Relaxed structures: Pnma MoO3(100) on C2/c Ta2O5(110)

5 cells of MoO3(100) on 2 of Ta2O5(110), with [011] along [001]; the film is strained by +3.2% and −1.1% in the plane and −1.2% along its normal. The learned potential PET-MAD placed the film on the substrate, for up to three pairs of terminations. DFT then relaxed up to 6 Å on each side of the interface, with the rest of the substrate held and the rest of the film rigid, and the same atoms of each slab alone.

The interface (30 Mo, 170 O and 32 Ta atoms), relaxed in r2SCAN+rVV10:
232
Lattice="5.5109 0 0 2.3409 13.3096 0 0 0 51.84" pbc="T T F"
O 6.576 6.513 6.58
O 4.991 13.168 6.58
O 2.091 3.45 6.713
O 6.016 10.105 6.713
Ta 2.144 1.623 7.227
Ta 6.07 8.278 7.227
O 5.141 3.926 7.634
O 3.556 10.581 7.634
O 0.434 1.407 7.733
O 4.36 8.062 7.733
Ta 1.289 5.003 7.823
Ta 5.215 11.658 7.823
O 3.337 1.763 8.59
O 1.752 8.418 8.59
O 2.851 5.627 8.67
O 6.777 12.282 8.67
Ta 4.984 2.69 9.056
O 5.647 5.959 9.146
Ta 3.399 9.345 9.056
O 4.062 12.613 9.146
O 1.294 3.523 9.482
O 5.22 10.177 9.482
O 4.011 3.858 10.216
Ta 4.089 6.007 10.191
O 2.426 10.512 10.216
Ta 2.504 12.662 10.191
O 5.396 1.186 10.294
O 3.811 7.841 10.294
O 2.562 1.565 11.214
O 6.488 8.22 11.214
Ta 2.196 3.437 11.26
O 2.304 5.546 11.312
Ta 6.122 10.092 11.26
O 6.23 12.2 11.312
O 5.046 5.787 11.992
O 3.461 12.442 11.992
O 0.659 3.413 12.252
O 4.585 10.068 12.252
Ta 2.908 0.199 12.478
Ta 1.323 6.854 12.478
O 3.414 3.611 12.761
O 1.829 10.266 12.761
O 4.437 0.906 13.23
O 2.852 7.561 13.23
Ta 4.943 4.319 13.514
Ta 3.358 10.973 13.514
O 1.682 1.105 13.739
O 5.608 7.76 13.739
O 1.221 5.385 13.999
O 5.146 12.04 13.999
O 3.976 5.638 14.647
O 2.391 12.293 14.647
Ta 5.664 1.094 14.772
O 5.304 2.971 14.821
Ta 4.079 7.749 14.772
O 3.719 9.626 14.821
O 2.548 3.305 15.678
Ta 2.188 5.182 15.727
O 6.474 9.96 15.678
Ta 6.114 11.837 15.727
O 3.876 0.638 15.851
O 2.291 7.293 15.851
O 1.12 0.891 16.499
O 5.046 7.546 16.499
O 6.17 5.171 16.759
O 4.585 11.826 16.759
Ta 2.908 1.957 16.985
Ta 6.834 8.612 16.985
O 3.414 5.37 17.268
O 7.34 12.024 17.268
O 4.437 2.665 17.737
O 2.852 9.319 17.737
Ta 4.943 6.077 18.021
Ta 3.358 12.732 18.021
O 1.682 2.863 18.246
O 5.608 9.518 18.246
O 2.806 0.489 18.506
O 6.731 7.144 18.506
O 5.555 0.737 19.158
O 3.963 7.392 19.169
Ta 5.662 2.857 19.256
O 5.288 4.73 19.314
Ta 4.068 9.504 19.254
O 3.698 11.378 19.311
O 2.486 5.067 20.238
O 6.388 11.701 20.236
Ta 3.797 0.239 20.276
O 3.87 2.42 20.308
Ta 2.197 6.908 20.298
O 2.26 9.077 20.323
O 1.072 2.736 20.991
O 4.962 9.37 21.013
O 2.24 0.312 21.288
O 6.151 6.958 21.321
Ta 2.892 3.571 21.475
Ta 6.746 10.209 21.487
O 5.018 0.559 21.771
O 3.425 7.219 21.809
O 4.478 4.463 22.137
O 2.852 11.113 22.102
Ta 1.067 1.21 22.634
Ta 4.979 7.842 22.691
O 1.821 4.777 22.826
O 2.715 2.312 22.88
O 6.619 8.943 22.896
O 5.683 11.395 22.866
Ta 5.708 4.538 23.51
Ta 4.015 11.185 23.501
O 5.715 2.614 23.723
O 4.119 9.278 23.79
O 3.663 13.114 23.884
O 5.273 6.421 23.954
O 3.543 1.097 25.518
O 3.206 6.196 25.607
O 3.301 11.354 25.599
O 6.128 4.161 25.65
O 6.097 9.35 25.672
Mo 3.662 0.969 27.166
Mo 3.428 6.317 27.249
O 2.033 2.505 27.301
Mo 0.77 3.704 27.3
Mo 6.144 8.979 27.29
Mo 3.343 11.581 27.299
O 7.272 13.07 27.332
O 1.909 7.774 27.419
O 4.685 5.139 27.571
O 4.796 2.498 27.683
O 4.626 7.834 27.672
O 4.635 10.474 27.655
O 4.465 13.142 27.662
O 1.929 5.165 27.843
O 1.856 10.479 27.827
O 3.43 1.2 29.526
O 6.099 3.836 29.516
O 3.229 6.556 29.592
O 5.967 9.169 29.577
O 3.108 11.872 29.552
O 0.657 1.243 29.831
O 5.834 11.896 29.841
O 3.316 3.892 29.854
O 5.964 6.552 29.851
O 3.181 9.246 29.857
Mo 1.927 0.056 30.063
Mo 4.575 2.696 30.061
Mo 1.744 5.387 30.063
Mo 4.424 8.033 30.07
Mo 7.098 10.702 30.064
O 4.705 2.595 31.725
O 1.866 5.257 31.725
O 4.539 7.919 31.725
O 7.211 10.581 31.725
O 4.373 13.243 31.725
O 1.952 2.598 32.301
O 4.624 5.26 32.301
O 1.786 7.922 32.301
O 4.458 10.584 32.301
O 7.131 13.246 32.301
Mo 4.677 0.044 33.968
Mo 1.839 2.706 33.968
Mo 4.511 5.368 33.968
Mo 1.673 8.03 33.968
Mo 4.346 10.692 33.968
O 3.387 1.195 34.189
O 6.06 3.857 34.189
O 3.221 6.519 34.189
O 5.894 9.181 34.189
O 3.055 11.843 34.189
O 0.681 1.167 34.462
O 3.354 3.829 34.462
O 6.026 6.491 34.462
O 3.188 9.153 34.462
O 5.86 11.815 34.462
O 2.038 2.492 36.284
O 4.71 5.154 36.284
O 1.872 7.815 36.284
O 4.545 10.477 36.284
O 7.217 13.139 36.284
O 4.84 2.46 36.56
O 2.001 5.122 36.56
O 4.674 7.784 36.56
O 7.346 10.446 36.56
O 4.508 13.108 36.56
Mo 0.885 0.959 36.78
Mo 3.558 3.621 36.78
Mo 6.231 6.283 36.78
Mo 3.392 8.945 36.78
Mo 6.065 11.607 36.78
O 0.773 1.068 38.447
O 3.445 3.73 38.447
O 6.118 6.392 38.447
O 3.28 9.054 38.447
O 5.952 11.716 38.447
O 3.526 1.065 39.028
O 0.688 3.727 39.028
O 3.36 6.388 39.028
O 6.033 9.05 39.028
O 3.194 11.712 39.028
Mo 3.641 0.954 40.692
Mo 0.802 3.616 40.692
Mo 3.475 6.278 40.692
Mo 6.147 8.94 40.692
Mo 3.309 11.602 40.692
O 2.07 2.435 40.914
O 4.742 5.097 40.914
O 1.904 7.759 40.914
O 4.577 10.421 40.914
O 7.249 13.083 40.914
O 4.794 2.475 41.184
O 1.956 5.137 41.184
O 4.628 7.799 41.184
O 7.301 10.461 41.184
O 4.462 13.123 41.184
O 3.442 1.158 43.02
O 6.115 3.82 43.02
O 3.276 6.482 43.02
O 5.949 9.144 43.02
O 3.111 11.806 43.02
O 0.653 1.204 43.306
O 3.325 3.866 43.306
O 5.998 6.528 43.306
O 3.159 9.19 43.306
O 5.832 11.852 43.306
Mo 1.922 0.018 43.52
Mo 4.594 2.679 43.52
Mo 1.756 5.341 43.52
Mo 4.428 8.003 43.52
Mo 7.101 10.665 43.52
O 4.716 2.557 45.176
O 1.877 5.219 45.176
O 4.55 7.881 45.176
O 7.223 10.543 45.176
O 4.384 13.205 45.176

The strained slab of Pnma MoO3(100) alone (30 Mo and 90 O atoms), relaxed in r2SCAN+rVV10:
120
Lattice="5.5109 0 0 2.3409 13.3096 0 0 0 33.6" pbc="T T F"
O 3.533 1.101 7.079
O 0.694 3.763 7.079
O 3.367 6.425 7.079
O 6.04 9.086 7.079
O 3.201 11.749 7.079
Mo 3.651 0.984 8.736
Mo 0.812 3.646 8.736
Mo 3.485 6.308 8.736
Mo 6.157 8.97 8.736
Mo 3.319 11.632 8.736
O 2.077 2.456 8.953
O 4.75 5.119 8.953
O 1.911 7.78 8.953
O 4.584 10.443 8.953
O 7.256 13.105 8.953
O 4.798 2.504 9.229
O 1.959 5.166 9.229
O 4.632 7.828 9.229
O 7.304 10.49 9.229
O 4.466 13.152 9.229
O 3.436 1.197 11.061
O 6.108 3.86 11.06
O 3.271 6.521 11.061
O 5.942 9.184 11.061
O 3.104 11.845 11.061
O 0.647 1.243 11.329
O 3.32 3.905 11.329
O 5.992 6.566 11.329
O 3.154 9.229 11.329
O 5.826 11.89 11.329
Mo 1.908 0.057 11.55
Mo 4.581 2.719 11.55
Mo 1.742 5.381 11.55
Mo 4.415 8.043 11.55
Mo 7.088 10.705 11.55
O 4.7 2.602 13.211
O 1.862 5.264 13.211
O 4.535 7.926 13.211
O 7.207 10.588 13.211
O 4.369 13.249 13.211
O 1.948 2.604 13.787
O 4.62 5.266 13.787
O 1.782 7.928 13.787
O 4.454 10.59 13.787
O 7.127 13.252 13.787
Mo 4.673 0.051 15.455
Mo 1.835 2.712 15.455
Mo 4.508 5.374 15.455
Mo 1.669 8.036 15.455
Mo 4.342 10.698 15.455
O 3.383 1.201 15.675
O 6.056 3.863 15.675
O 3.217 6.525 15.675
O 5.89 9.187 15.675
O 3.051 11.849 15.675
O 0.677 1.174 15.948
O 3.35 3.836 15.948
O 6.022 6.497 15.948
O 3.184 9.159 15.948
O 5.856 11.821 15.948
O 2.034 2.498 17.77
O 4.706 5.16 17.77
O 1.868 7.822 17.77
O 4.541 10.484 17.77
O 7.213 13.146 17.77
O 4.836 2.466 18.046
O 1.997 5.128 18.046
O 4.67 7.79 18.046
O 7.342 10.452 18.046
O 4.504 13.114 18.046
Mo 0.882 0.966 18.266
Mo 3.554 3.628 18.266
Mo 6.227 6.29 18.266
Mo 3.388 8.952 18.266
Mo 6.061 11.614 18.266
O 0.769 1.075 19.933
O 3.441 3.737 19.933
O 6.114 6.398 19.933
O 3.275 9.06 19.933
O 5.948 11.722 19.933
O 3.522 1.071 20.514
O 0.684 3.733 20.514
O 3.356 6.395 20.514
O 6.029 9.057 20.514
O 3.19 11.719 20.514
Mo 3.637 0.961 22.178
Mo 0.798 3.623 22.178
Mo 3.471 6.285 22.178
Mo 6.143 8.946 22.178
Mo 3.305 11.608 22.178
O 2.066 2.442 22.4
O 4.738 5.104 22.4
O 1.9 7.766 22.4
O 4.572 10.427 22.4
O 7.245 13.089 22.4
O 4.79 2.481 22.671
O 1.952 5.143 22.671
O 4.624 7.805 22.671
O 7.297 10.467 22.671
O 4.458 13.129 22.671
O 3.438 1.164 24.506
O 6.111 3.826 24.506
O 3.272 6.488 24.506
O 5.945 9.15 24.506
O 3.107 11.812 24.506
O 0.649 1.211 24.792
O 3.321 3.873 24.792
O 5.994 6.535 24.792
O 3.155 9.197 24.792
O 5.828 11.858 24.792
Mo 1.918 0.024 25.007
Mo 4.59 2.686 25.007
Mo 1.752 5.348 25.007
Mo 4.424 8.01 25.007
Mo 7.097 10.672 25.007
O 4.712 2.564 26.663
O 1.873 5.226 26.663
O 4.546 7.888 26.663
O 7.219 10.55 26.663
O 4.38 13.211 26.663
